Relaxed structures from a DFT study of these cases:
- an O vacancy near the interface of amorphous Al2O3 on bixbyite In2O3(001)
- an O vacancy with added N near the interface of amorphous Al2O3 on bixbyite In2O3(001)

They can include metastable forms and reference structures, such as a clean host or a free molecule. Learned potentials proposed many of the starting structures, and made any amorphous part.

A periodic cell (Al44In48NO137, charge +1), relaxed in HSE06:
230
Lattice="10.1571 0 0 0 10.1571 0 0 0 26.5713" pbc="T T T"
O 9.57 3.177 0
O 6.424 3.979 0.149
O 1.917 4.484 0.263
O 3.829 9.415 0.37
In 2.603 7.748 0.966
In 7.837 2.666 1.117
In 0.055 4.918 1.1
In 0.162 9.81 1.089
In 2.684 2.773 1.249
In 5.303 5.43 1.236
In 7.588 7.731 1.163
In 5.247 0.537 1.26
O 9.278 1.229 2.107
O 6.289 9.076 2.13
O 4.163 4.035 2.223
O 1.148 6.417 2.15
O 3.962 6.783 2.314
O 1.673 9.159 2.415
O 8.704 4.121 2.478
O 6.746 6.328 2.508
O 9.04 8.653 2.478
O 3.635 1.333 2.555
O 6.462 1.722 2.623
O 1.34 3.628 2.676
In 7.799 0.135 3.334
In 2.621 5.247 3.318
In 9.947 2.683 3.69
In 0.46 7.769 3.661
In 5.486 7.771 3.665
In 4.902 2.697 3.758
In 2.635 0.174 3.997
In 7.774 5.245 4.054
O 3.988 8.761 4.743
O 1.335 1.732 4.838
O 6.424 3.708 4.827
O 9.082 6.834 4.803
O 8.721 1.3 4.874
O 3.648 4.169 4.896
O 1.715 6.389 4.878
O 6.764 9.218 4.85
O 6.312 6.474 5.221
O 1.231 9.144 5.208
O 4.085 1.374 5.274
O 9.193 4.07 5.253
In 0.147 0.544 6.228
In 7.768 2.746 6.233
In 2.681 2.753 6.221
In 5.21 4.946 6.228
In 0.144 5.628 6.221
In 2.664 7.825 6.206
In 7.742 7.826 6.207
In 5.225 10.025 6.2
O 6.33 1.427 7.199
O 1.272 4.109 7.194
O 4.101 6.505 7.174
O 9.169 9.179 7.176
O 8.734 6.427 7.549
O 3.637 9.272 7.529
O 1.713 1.349 7.582
O 9.118 1.79 7.64
O 6.802 4.195 7.562
O 1.333 6.878 7.637
O 6.412 8.828 7.613
O 4.029 3.733 7.659
In 7.746 0.249 8.4
In 2.696 5.32 8.41
In 4.86 7.884 8.727
In 9.958 7.863 8.74
In 0.501 2.783 8.752
In 5.592 2.81 8.782
In 2.71 0.269 9.093
In 7.781 5.327 9.091
O 6.434 6.936 9.809
O 4.04 1.853 9.922
O 9.132 3.749 9.869
O 3.645 6.495 9.925
O 1.331 8.86 9.871
O 8.741 9.326 9.927
O 6.821 1.399 9.969
O 1.721 4.229 9.954
O 1.284 1.465 10.347
O 6.39 4.18 10.333
O 9.211 6.531 10.317
O 4.104 9.275 10.304
In 2.672 7.92 11.245
In 7.747 7.916 11.238
In 5.216 0.672 11.326
In 2.708 2.826 11.319
In 7.809 2.823 11.298
In 0.172 4.979 11.284
In 5.277 5.785 11.266
In 0.149 10.11 11.271
O 4.122 4.257 12.112
O 6.316 9.294 12.23
O 9.252 1.484 12.435
O 1.251 6.527 12.366
O 8.798 4.219 12.621
O 6.81 6.595 12.591
O 3.994 7.077 12.637
O 9.143 8.867 12.607
O 6.477 1.918 12.716
O 1.352 3.738 12.702
O 1.696 9.314 12.656
O 3.727 1.497 12.791
In 7.778 0.218 13.383
In 2.784 5.393 13.42
In 5.061 3.135 13.762
In 0.422 7.847 13.783
In 10.096 2.817 13.949
In 5.48 7.941 13.868
In 2.656 0.258 14.114
In 7.928 5.411 14.064
O 3.428 3.944 14.768
N 6.004 4.997 14.77
O 8.893 7.082 14.837
O 6.986 9.085 14.873
O 5.153 6.146 15.022
O 4.205 9.46 15.06
O 1.245 1.425 15.179
O 8.809 0.895 15.286
O 9.325 4.173 15.342
O 2.148 6.266 15.281
O 6.383 2.528 15.519
O 1.162 8.852 15.497
Al 8.02 8.163 15.93
Al 0.103 0.081 16.144
Al 7.361 1.295 16.225
Al 6.096 4.074 16.329
Al 3.127 4.904 16.253
O 1.587 3.896 16.553
Al 4.51 10.146 16.647
Al 0.055 4.766 16.744
Al 1.665 7.246 16.68
O 3.557 1.433 16.944
Al 1.905 2.138 16.867
O 9.146 9.02 16.991
O 6.186 0.264 17.1
O 4.559 4.003 17.161
O 0.087 6.492 17.2
O 6.988 7.49 17.213
O 7.421 4.712 17.396
O 0.693 0.982 17.583
O 2.92 6.114 17.661
O 7.776 1.926 17.816
O 4.323 8.894 17.97
O 1.463 8.361 18.119
Al 7.466 6.206 18.317
O 9.774 4.04 18.4
Al 9.838 8.052 18.385
Al 4.058 2.877 18.453
Al 8.105 3.466 18.504
Al 5.875 8.152 18.486
O 2.297 2.79 18.643
Al 6.656 0.81 18.791
Al 2.874 8.826 19.017
Al 0.77 0.655 19.335
O 5.984 6.494 19.269
O 5.055 1.635 19.388
Al 3.271 5.844 19.398
O 8.748 6.877 19.402
Al 1.009 3.636 19.458
O 6.78 9.299 19.453
O 9.74 9.446 19.646
O 2.493 0.227 19.74
O 4.197 4.274 19.694
O 6.948 3.785 19.76
O 3.314 7.529 20.067
O 7.7 1.253 20.241
O 0.228 2.164 20.195
O 1.732 5.146 20.2
Al 5.901 5.167 20.598
Al 8.242 9.708 20.7
Al 3.964 0.912 20.833
Al 6.523 2.44 21.004
Al 8.508 6.682 21.236
O 4.343 5.881 21.408
Al 3.817 4.068 21.545
Al 9.252 2.124 21.625
O 3.12 2.353 21.586
O 7.256 5.596 21.676
O 5.546 1.122 21.796
O 5.526 3.75 21.832
O 7.828 8.274 21.764
O 3.751 9.472 21.789
Al 1.584 5.854 21.901
Al 3.914 7.593 21.899
O 9.958 5.951 22
O 9.21 0.395 22.061
O 7.794 2.86 22.181
O 0.147 3.272 22.544
O 2.475 4.48 22.668
O 2.305 7.28 22.659
Al 1.822 2.704 22.874
O 1.499 0.866 22.985
Al 6.897 4.107 23.141
Al 2.962 10.051 23.221
O 5.134 7.663 23.341
Al 6.853 8.212 23.323
Al 9.843 4.8 23.434
Al 5.702 1.094 23.536
Al 0.025 10.132 23.455
O 0.09 8.454 23.948
O 6.869 9.932 24.007
O 6.087 5.335 24.125
O 4.085 0.838 24.181
O 6.139 2.643 24.211
O 8.353 4.583 24.231
O 0.866 5.737 24.423
O 7.901 7.329 24.419
Al 1.721 7.614 24.477
O 1.651 3.05 24.638
O 2.471 9.245 24.651
O 9.481 0.973 24.805
Al 4.777 6.301 24.783
Al 2.314 4.794 25.155
O 4.081 4.493 25.262
Al 7.409 5.772 25.265
O 3.078 6.692 25.31
Al 7.897 0.291 25.388
Al 9.402 7.72 25.403
Al 0.445 2.182 25.607
Al 5.232 3.2 25.61
Al 3.179 0.398 25.771
O 5.95 6.679 26.231
O 0.857 7.966 26.301
O 8.599 9.097 26.321
O 6.926 1.119 26.535
O 4.178 1.95 26.463
O 8.739 6.304 26.535
O 1.554 1.091 26.552

A periodic cell (Al44In48NO137, net moment 1 μB), relaxed in HSE06:
230
Lattice="10.1571 0 0 0 10.1571 0 0 0 26.5713" pbc="T T T"
O 9.58 3.23 0
O 6.441 3.998 0.18
O 1.943 4.495 0.259
O 3.869 9.494 0.366
In 2.678 7.785 0.957
In 7.867 2.694 1.127
In 0.085 4.956 1.089
In 0.21 9.844 1.081
In 2.709 2.797 1.248
In 7.611 7.765 1.153
In 5.289 0.58 1.255
In 5.354 5.442 1.277
O 9.31 1.248 2.106
O 1.194 6.436 2.145
O 6.312 9.101 2.136
O 4.188 4.053 2.246
O 4.006 6.802 2.336
O 1.713 9.176 2.419
O 8.738 4.139 2.487
O 6.796 6.352 2.532
O 9.074 8.672 2.479
O 3.661 1.35 2.557
O 6.495 1.737 2.635
O 1.368 3.64 2.687
In 7.823 0.132 3.332
In 2.65 5.252 3.323
In 9.976 2.681 3.689
In 0.481 7.766 3.653
In 5.521 7.774 3.674
In 4.912 2.689 3.77
In 2.663 0.163 3.998
In 7.793 5.233 4.066
O 1.348 1.709 4.839
O 6.441 3.691 4.829
O 9.107 6.815 4.806
O 4.005 8.735 4.76
O 8.745 1.282 4.869
O 3.657 4.145 4.916
O 1.728 6.367 4.882
O 6.789 9.197 4.856
O 6.32 6.447 5.237
O 1.253 9.119 5.208
O 4.097 1.343 5.281
O 9.204 4.042 5.262
In 0.154 0.504 6.224
In 2.686 2.713 6.231
In 7.776 2.705 6.231
In 5.219 4.909 6.243
In 0.157 5.595 6.225
In 2.671 7.786 6.217
In 7.754 7.788 6.212
In 5.228 9.976 6.21
O 6.341 1.371 7.178
O 1.27 4.059 7.207
O 4.095 6.448 7.197
O 9.182 9.129 7.173
O 3.641 9.213 7.542
O 1.716 1.292 7.585
O 9.119 1.735 7.635
O 6.797 4.134 7.557
O 8.732 6.372 7.552
O 1.335 6.825 7.644
O 6.408 8.764 7.62
O 4.027 3.676 7.676
In 7.755 0.179 8.397
In 2.682 5.253 8.433
In 4.86 7.804 8.746
In 0.499 2.713 8.762
In 5.574 2.716 8.776
In 9.95 7.796 8.758
In 2.677 0.175 9.105
In 7.771 5.256 9.09
O 6.412 6.834 9.823
O 6.796 1.301 9.929
O 4.017 1.739 9.926
O 9.117 3.676 9.86
O 1.328 8.77 9.886
O 8.725 9.226 9.924
O 1.712 4.137 9.979
O 3.63 6.401 9.957
O 6.372 4.079 10.302
O 9.193 6.447 10.322
O 4.084 9.161 10.31
O 1.252 1.375 10.353
In 5.198 0.537 11.31
In 2.68 2.693 11.344
In 7.787 2.728 11.278
In 0.148 4.896 11.294
In 5.241 5.624 11.266
In 2.68 7.834 11.302
In 7.721 7.808 11.261
In 0.12 10.01 11.297
O 4.135 4.055 12.155
O 6.291 9.147 12.219
O 1.238 6.44 12.35
O 9.173 1.383 12.376
O 6.419 1.799 12.61
O 8.778 4.141 12.616
O 6.782 6.392 12.582
O 9.094 8.78 12.619
O 4.024 6.888 12.68
O 1.677 9.206 12.655
O 3.629 1.324 12.836
O 1.362 3.659 12.752
In 7.68 0.132 13.423
In 2.743 5.278 13.386
In 4.942 2.747 13.821
In 0.382 7.757 13.784
In 9.989 2.732 13.907
In 5.509 7.767 13.927
In 7.831 5.324 14.1
In 2.567 0.077 14.272
O 3.837 4.239 14.805
O 8.903 6.973 14.839
O 6.983 8.969 14.877
O 4.179 9.091 14.974
O 1.065 1.409 15.067
N 6.826 3.568 15.071
O 8.706 1.058 15.207
O 5.81 1.293 15.231
O 9.293 4.127 15.347
O 6.102 6.196 15.275
O 2.166 6.274 15.252
O 1.113 8.888 15.427
Al 7.314 1.955 15.825
Al 7.99 8.056 15.941
Al 10.152 0.147 16.085
Al 4.779 0.165 16.096
O 3.34 1.173 16.26
Al 6.04 4.772 16.273
Al 3.058 4.919 16.283
O 1.583 3.865 16.392
Al 1.909 2.088 16.714
Al 0.033 4.758 16.723
Al 1.667 7.276 16.669
O 9.148 9.033 16.912
O 4.632 4.113 17.126
O 0.102 6.488 17.18
O 7.47 4.895 17.424
O 7.069 7.614 17.374
O 0.643 1.06 17.521
O 7.349 2.027 17.596
O 2.838 6.104 17.646
O 5.576 9.906 17.59
O 1.462 8.481 18.023
O 9.765 3.931 18.32
Al 7.998 3.479 18.419
Al 7.598 6.338 18.422
Al 9.863 8.137 18.358
O 2.45 2.786 18.454
Al 4.172 3.205 18.559
Al 5.853 8.301 18.582
Al 6.515 0.813 18.739
O 4.142 7.988 18.973
Al 0.761 0.702 19.264
Al 2.6 8.707 19.35
O 5.01 1.816 19.385
Al 1.098 3.586 19.354
Al 3.354 6.213 19.399
O 6.216 6.6 19.418
O 8.914 6.957 19.46
O 6.819 9.406 19.608
O 9.74 9.538 19.602
O 6.935 3.896 19.735
O 4.292 4.565 19.662
O 2.459 0.259 19.762
O 7.717 1.433 20.085
O 0.301 2.187 20.16
O 1.886 4.878 20.253
O 2.117 7.324 20.311
Al 5.945 5.311 20.603
Al 8.243 9.829 20.667
Al 3.928 1.019 20.779
Al 6.486 2.567 20.935
O 4.285 6.261 21.22
Al 8.572 6.782 21.263
Al 3.689 4.247 21.419
O 3.095 2.483 21.509
Al 9.25 2.257 21.551
Al 1.672 6.165 21.646
O 5.523 1.234 21.748
O 7.315 5.673 21.739
O 5.448 3.951 21.798
O 7.902 8.37 21.805
O 3.739 9.502 21.784
O 9.191 0.529 22.022
O 10.061 6.119 22.004
O 7.755 2.943 22.127
Al 3.99 7.721 22.198
O 0.141 3.388 22.486
O 2.489 4.676 22.69
Al 1.819 2.862 22.808
O 2.407 7.352 22.873
O 1.504 0.98 22.958
Al 6.946 4.244 23.095
Al 2.946 0.005 23.215
Al 6.944 8.31 23.346
Al 0.018 0.089 23.413
Al 9.973 4.953 23.4
Al 5.733 1.204 23.49
O 5.228 7.741 23.487
O 0.125 8.586 23.97
O 6.905 10.037 23.987
O 4.117 0.929 24.14
O 6.164 2.743 24.184
O 8.445 4.698 24.17
O 6.137 5.399 24.186
O 7.957 7.412 24.447
O 1.637 3.165 24.59
O 0.869 5.881 24.562
Al 1.768 7.711 24.55
O 2.507 9.36 24.668
O 9.497 1.065 24.791
Al 4.836 6.359 24.903
Al 2.323 4.868 25.151
Al 7.507 5.837 25.25
O 4.105 4.595 25.293
Al 7.931 0.361 25.384
Al 9.462 7.798 25.409
O 3.146 6.825 25.47
Al 0.469 2.267 25.585
Al 5.262 3.281 25.59
Al 3.229 0.486 25.763
O 6.032 6.728 26.301
O 0.888 8.09 26.34
O 8.623 9.165 26.326
O 4.215 2.018 26.446
O 1.591 1.187 26.539
O 6.951 1.169 26.535
O 8.798 6.361 26.547

A periodic cell (Al44In48NO137, net moment 1 μB), relaxed in HSE06:
230
Lattice="10.1571 0 0 0 10.1571 0 0 0 26.5713" pbc="T T T"
O 1.573 1.088 0.001
O 9.573 3.177 0.005
O 6.513 3.964 0.191
O 1.945 4.496 0.188
O 3.863 9.431 0.346
In 2.656 7.729 0.923
In 0.098 4.928 1.03
In 7.601 7.715 1.145
In 0.208 9.799 1.087
In 7.877 2.657 1.154
In 2.717 2.799 1.194
In 5.311 5.39 1.198
In 5.269 0.533 1.257
O 9.308 1.208 2.114
O 1.184 6.4 2.129
O 6.308 9.063 2.13
O 4.19 4.014 2.238
O 3.991 6.76 2.297
O 1.712 9.126 2.417
O 3.651 1.323 2.539
O 8.763 4.118 2.484
O 6.764 6.3 2.505
O 9.066 8.629 2.473
O 6.489 1.694 2.642
O 1.381 3.607 2.652
In 7.821 0.096 3.327
In 2.646 5.22 3.299
In 0.482 7.73 3.64
In 5.508 7.727 3.644
In 9.987 2.663 3.671
In 4.908 2.66 3.754
In 2.66 0.136 3.975
In 7.789 5.207 4.038
O 4.007 8.704 4.742
O 1.351 1.691 4.829
O 6.439 3.666 4.819
O 9.105 6.787 4.797
O 6.787 9.165 4.846
O 8.748 1.258 4.862
O 3.655 4.125 4.906
O 1.73 6.339 4.872
O 6.319 6.422 5.223
O 1.254 9.097 5.201
O 4.093 1.317 5.27
O 9.208 4.02 5.254
In 0.157 0.487 6.207
In 2.689 2.696 6.216
In 7.78 2.685 6.212
In 5.22 4.888 6.224
In 0.157 5.574 6.214
In 2.673 7.766 6.2
In 7.754 7.764 6.194
In 5.232 9.953 6.187
O 6.343 1.352 7.159
O 1.276 4.046 7.208
O 4.099 6.429 7.192
O 9.185 9.112 7.161
O 8.736 6.359 7.545
O 3.646 9.195 7.53
O 1.719 1.28 7.576
O 9.126 1.722 7.626
O 6.801 4.119 7.552
O 1.341 6.81 7.639
O 6.413 8.745 7.609
O 4.028 3.66 7.668
In 7.764 0.161 8.372
In 2.689 5.242 8.427
In 0.502 2.703 8.748
In 4.868 7.785 8.729
In 9.956 7.788 8.743
In 5.585 2.708 8.754
In 2.685 0.171 9.086
In 7.769 5.252 9.079
O 6.421 6.829 9.824
O 6.815 1.298 9.895
O 4.027 1.743 9.927
O 9.129 3.68 9.851
O 1.335 8.771 9.875
O 8.735 9.22 9.919
O 1.718 4.136 9.987
O 3.642 6.386 9.965
O 1.264 1.376 10.344
O 6.369 4.071 10.309
O 9.2 6.443 10.31
O 4.092 9.153 10.288
In 5.233 0.513 11.248
In 2.676 2.701 11.335
In 7.816 2.728 11.257
In 0.148 4.903 11.293
In 5.263 5.632 11.277
In 2.683 7.841 11.287
In 7.745 7.797 11.263
In 0.131 10.008 11.289
O 4.132 4.077 12.213
O 6.306 9.142 12.202
O 1.235 6.462 12.329
O 9.206 1.397 12.366
O 6.448 1.757 12.543
O 8.781 4.152 12.622
O 6.805 6.39 12.591
O 9.11 8.783 12.622
O 4.025 6.91 12.685
O 1.689 9.214 12.655
O 3.616 1.343 12.823
O 1.392 3.692 12.777
In 7.711 0.154 13.411
In 2.72 5.335 13.397
In 4.974 2.721 13.699
In 0.398 7.762 13.801
In 10.002 2.765 13.921
In 5.516 7.828 13.894
In 7.85 5.329 14.158
In 2.534 0.118 14.275
O 6.996 8.995 14.846
O 3.869 4.436 14.901
O 8.914 6.991 14.864
N 6.625 3.581 14.969
O 4.186 9.184 14.956
O 1.06 1.449 15.09
O 8.693 1.129 15.191
O 5.842 1.357 15.192
O 6.078 6.21 15.225
O 2.042 6.33 15.237
O 9.246 4.107 15.355
O 1.091 8.941 15.43
Al 7.337 2.09 15.812
Al 5.435 4.714 15.8
Al 8.002 8.103 15.924
Al 10.134 0.208 16.103
Al 4.759 0.282 16.069
O 3.329 1.285 16.282
Al 2.858 4.998 16.36
O 1.456 3.928 16.461
Al 1.622 7.361 16.674
Al 1.867 2.169 16.782
Al 9.898 4.814 16.887
O 9.116 9.095 16.909
O 4.517 4.148 17.177
O 0.1 6.558 17.26
O 7.04 7.642 17.316
O 7.953 4.939 17.423
O 5.633 10.014 17.507
O 0.611 1.106 17.552
O 7.373 2.112 17.574
O 2.926 6.271 17.614
O 1.402 8.585 18
Al 7.499 6.318 18.349
Al 9.801 8.158 18.352
Al 5.875 8.433 18.448
O 2.419 2.825 18.529
Al 8.058 3.503 18.49
O 9.848 3.89 18.516
Al 4.139 3.243 18.611
Al 6.531 0.89 18.701
O 4.185 8.203 18.897
O 5.968 6.483 19.184
Al 0.738 0.702 19.29
Al 3.773 6.417 19.296
Al 2.583 8.752 19.274
O 4.995 1.834 19.383
O 8.751 7.029 19.441
Al 1.127 3.555 19.547
O 6.822 9.445 19.547
O 9.714 9.54 19.63
O 6.852 3.927 19.675
O 4.184 4.6 19.724
O 2.442 0.269 19.767
O 7.697 1.474 20.039
O 2.2 7.266 20.121
O 0.32 2.129 20.277
Al 5.894 5.304 20.581
O 1.837 4.725 20.677
Al 8.204 9.879 20.661
Al 3.933 1.011 20.776
Al 6.482 2.588 20.915
O 4.403 6.394 21.17
Al 8.49 6.847 21.23
O 3.084 2.428 21.527
Al 3.619 4.217 21.508
Al 1.557 6.331 21.454
O 5.546 1.231 21.739
Al 9.31 2.28 21.659
O 7.257 5.722 21.669
O 5.436 3.951 21.782
O 7.827 8.421 21.796
O 3.737 9.498 21.779
O 9.998 6.192 21.941
O 9.126 0.546 22.06
O 7.783 3.009 22.073
Al 4.008 7.738 22.218
O 0.212 3.405 22.585
O 2.37 7.303 22.755
Al 1.892 2.803 22.928
O 1.467 0.935 22.953
Al 6.909 4.254 23.068
O 2.822 4.443 23.097
Al 2.924 10.152 23.197
Al 10.144 0.053 23.415
Al 9.953 4.998 23.356
Al 6.912 8.332 23.356
Al 5.706 1.201 23.487
O 5.207 7.763 23.528
O 0.118 8.544 23.942
O 6.872 10.041 24.006
O 4.084 0.921 24.127
O 8.42 4.729 24.11
O 6.157 2.741 24.17
O 6.11 5.407 24.155
O 7.946 7.421 24.425
O 0.897 5.838 24.485
Al 1.757 7.637 24.49
O 2.515 9.293 24.622
O 1.685 2.994 24.697
O 9.476 1.014 24.803
Al 4.846 6.36 24.92
Al 2.417 4.761 25.027
Al 7.498 5.841 25.219
Al 7.907 0.336 25.4
O 3.149 6.784 25.373
Al 9.453 7.787 25.399
Al 0.454 2.18 25.626
Al 5.32 3.223 25.641
O 4.211 4.604 25.557
Al 3.211 0.426 25.751
O 6.063 6.728 26.288
O 0.886 8.045 26.311
O 8.612 9.138 26.331
O 4.222 1.957 26.443
O 6.926 1.156 26.539
O 8.804 6.337 26.509

A periodic cell (Al44In48NO137, charge -1), relaxed in HSE06:
230
Lattice="10.1571 0 0 0 10.1571 0 0 0 26.5713" pbc="T T T"
O 9.571 3.171 0.003
O 6.51 3.957 0.192
O 1.942 4.489 0.181
O 3.862 9.428 0.343
In 2.654 7.725 0.921
In 0.098 4.922 1.03
In 7.599 7.71 1.144
In 0.207 9.795 1.086
In 7.876 2.651 1.154
In 2.716 2.795 1.192
In 5.309 5.386 1.196
In 5.267 0.529 1.258
O 9.307 1.203 2.111
O 1.183 6.396 2.127
O 6.306 9.058 2.128
O 4.188 4.01 2.236
O 3.99 6.755 2.293
O 1.711 9.121 2.414
O 3.648 1.318 2.537
O 8.761 4.114 2.482
O 6.764 6.295 2.502
O 9.066 8.624 2.471
O 6.487 1.688 2.64
O 1.376 3.604 2.648
In 7.82 0.091 3.332
In 2.645 5.215 3.304
In 0.482 7.724 3.645
In 5.509 7.722 3.649
In 9.986 2.659 3.677
In 4.906 2.655 3.758
In 2.66 0.131 3.98
In 7.787 5.201 4.042
O 4.004 8.696 4.74
O 1.351 1.685 4.827
O 6.439 3.659 4.816
O 9.103 6.782 4.795
O 6.785 9.156 4.844
O 8.749 1.253 4.859
O 3.654 4.117 4.903
O 1.728 6.335 4.87
O 6.317 6.414 5.219
O 1.252 9.092 5.199
O 4.091 1.309 5.267
O 9.207 4.016 5.252
In 0.157 0.481 6.216
In 2.689 2.689 6.225
In 7.779 2.679 6.222
In 5.22 4.881 6.233
In 0.153 5.568 6.225
In 2.671 7.76 6.211
In 7.752 7.756 6.204
In 5.229 9.945 6.198
O 6.344 1.345 7.15
O 1.278 4.039 7.203
O 4.097 6.423 7.189
O 9.183 9.103 7.162
O 6.8 4.116 7.548
O 8.73 6.35 7.544
O 3.643 9.19 7.53
O 1.721 1.271 7.574
O 9.13 1.713 7.622
O 1.333 6.804 7.638
O 6.408 8.735 7.608
O 4.03 3.652 7.664
In 7.764 0.15 8.386
In 2.688 5.236 8.44
In 4.866 7.777 8.748
In 0.506 2.694 8.763
In 5.585 2.702 8.769
In 9.948 7.78 8.764
In 2.682 0.167 9.101
In 7.764 5.247 9.094
O 9.124 3.671 9.834
O 6.421 6.824 9.834
O 6.814 1.293 9.881
O 4.025 1.735 9.925
O 1.332 8.764 9.876
O 8.729 9.205 9.928
O 1.716 4.124 9.982
O 3.64 6.384 9.96
O 1.267 1.366 10.348
O 6.368 4.065 10.304
O 9.196 6.433 10.312
O 4.087 9.15 10.287
In 5.227 0.505 11.268
In 7.827 2.723 11.267
In 0.145 4.891 11.305
In 5.266 5.624 11.307
In 2.675 7.838 11.3
In 7.739 7.78 11.308
In 0.126 9.999 11.314
In 2.69 2.695 11.36
O 4.127 4.074 12.21
O 6.293 9.128 12.21
O 1.225 6.461 12.326
O 9.21 1.383 12.368
O 6.462 1.733 12.513
O 8.789 4.142 12.605
O 6.8 6.371 12.615
O 9.11 8.772 12.641
O 4.013 6.91 12.674
O 1.687 9.213 12.661
O 3.641 1.349 12.835
O 1.39 3.682 12.768
In 7.688 0.162 13.442
In 2.709 5.332 13.393
In 5.046 2.727 13.735
In 0.387 7.734 13.834
In 9.988 2.775 13.933
In 5.487 7.823 13.929
In 7.817 5.269 14.218
In 2.53 0.13 14.278
O 7.005 8.975 14.841
N 6.598 3.665 14.889
O 3.816 4.483 14.909
O 8.894 6.964 14.884
O 4.132 9.153 14.988
O 1.067 1.469 15.099
O 5.849 1.24 15.157
O 8.673 1.193 15.189
O 1.994 6.37 15.233
O 9.364 4.159 15.346
O 5.961 6.328 15.31
O 1.068 8.967 15.433
Al 7.238 2.155 15.746
Al 5.427 4.749 15.745
Al 7.992 8.091 15.925
Al 10.106 0.248 16.096
Al 4.756 0.258 16.065
O 3.34 1.289 16.304
Al 2.87 5.042 16.36
O 1.498 3.953 16.53
Al 1.62 7.408 16.667
Al 1.882 2.181 16.782
Al 9.937 4.836 16.884
O 9.107 9.114 16.903
O 4.529 4.174 17.164
O 0.113 6.59 17.286
O 7.978 4.963 17.411
O 7.067 7.67 17.354
O 7.332 2.143 17.537
O 5.611 10.013 17.526
O 0.607 1.128 17.552
O 2.938 6.319 17.609
O 1.403 8.621 18.009
Al 9.796 8.168 18.339
Al 7.5 6.321 18.35
Al 8.055 3.517 18.451
O 9.849 3.897 18.521
Al 5.88 8.449 18.454
O 2.438 2.803 18.557
Al 4.151 3.256 18.583
Al 6.538 0.906 18.673
O 4.198 8.215 18.934
O 5.965 6.485 19.189
Al 0.749 0.702 19.277
Al 3.793 6.425 19.28
Al 2.588 8.754 19.277
O 5.015 1.859 19.391
Al 1.133 3.551 19.534
O 8.749 7.034 19.451
O 6.821 9.467 19.555
O 9.716 9.546 19.631
O 6.868 3.942 19.667
O 4.186 4.604 19.716
O 2.451 0.27 19.779
O 7.715 1.49 20.02
O 2.204 7.267 20.122
O 0.334 2.124 20.278
Al 5.897 5.3 20.573
Al 8.206 9.886 20.649
O 1.837 4.719 20.682
Al 3.938 1.02 20.763
Al 6.48 2.589 20.888
O 4.4 6.38 21.18
Al 8.488 6.848 21.227
Al 1.556 6.329 21.444
O 3.092 2.427 21.539
Al 3.617 4.225 21.497
Al 9.301 2.283 21.633
O 5.553 1.229 21.732
O 7.252 5.726 21.677
O 5.436 3.949 21.774
O 7.828 8.423 21.796
O 3.744 9.495 21.785
O 9.997 6.192 21.941
O 9.118 0.552 22.058
O 7.777 3.009 22.063
Al 4.005 7.734 22.211
O 0.205 3.401 22.581
O 2.367 7.3 22.754
Al 1.887 2.803 22.917
O 1.465 0.932 22.954
Al 6.907 4.257 23.052
O 2.821 4.443 23.098
Al 2.926 10.154 23.191
Al 9.952 4.995 23.348
Al 6.909 8.329 23.349
Al 10.139 0.055 23.406
Al 5.707 1.201 23.477
O 5.204 7.757 23.528
O 0.116 8.546 23.941
O 6.869 10.037 24.005
O 4.088 0.918 24.127
O 8.419 4.728 24.106
O 6.157 2.737 24.169
O 6.107 5.399 24.155
O 7.943 7.42 24.423
O 0.893 5.836 24.484
Al 1.757 7.636 24.483
O 2.516 9.291 24.618
O 1.681 2.989 24.69
O 9.473 1.01 24.802
Al 4.845 6.359 24.914
Al 2.414 4.754 25.017
Al 7.497 5.838 25.212
Al 7.904 0.331 25.397
O 3.148 6.785 25.373
Al 9.452 7.784 25.394
Al 0.452 2.176 25.62
Al 5.319 3.222 25.636
O 4.208 4.602 25.557
Al 3.212 0.423 25.746
O 6.061 6.724 26.286
O 0.884 8.044 26.309
O 8.61 9.134 26.329
O 4.222 1.955 26.441
O 6.926 1.15 26.54
O 8.803 6.333 26.506
O 1.573 1.085 26.569
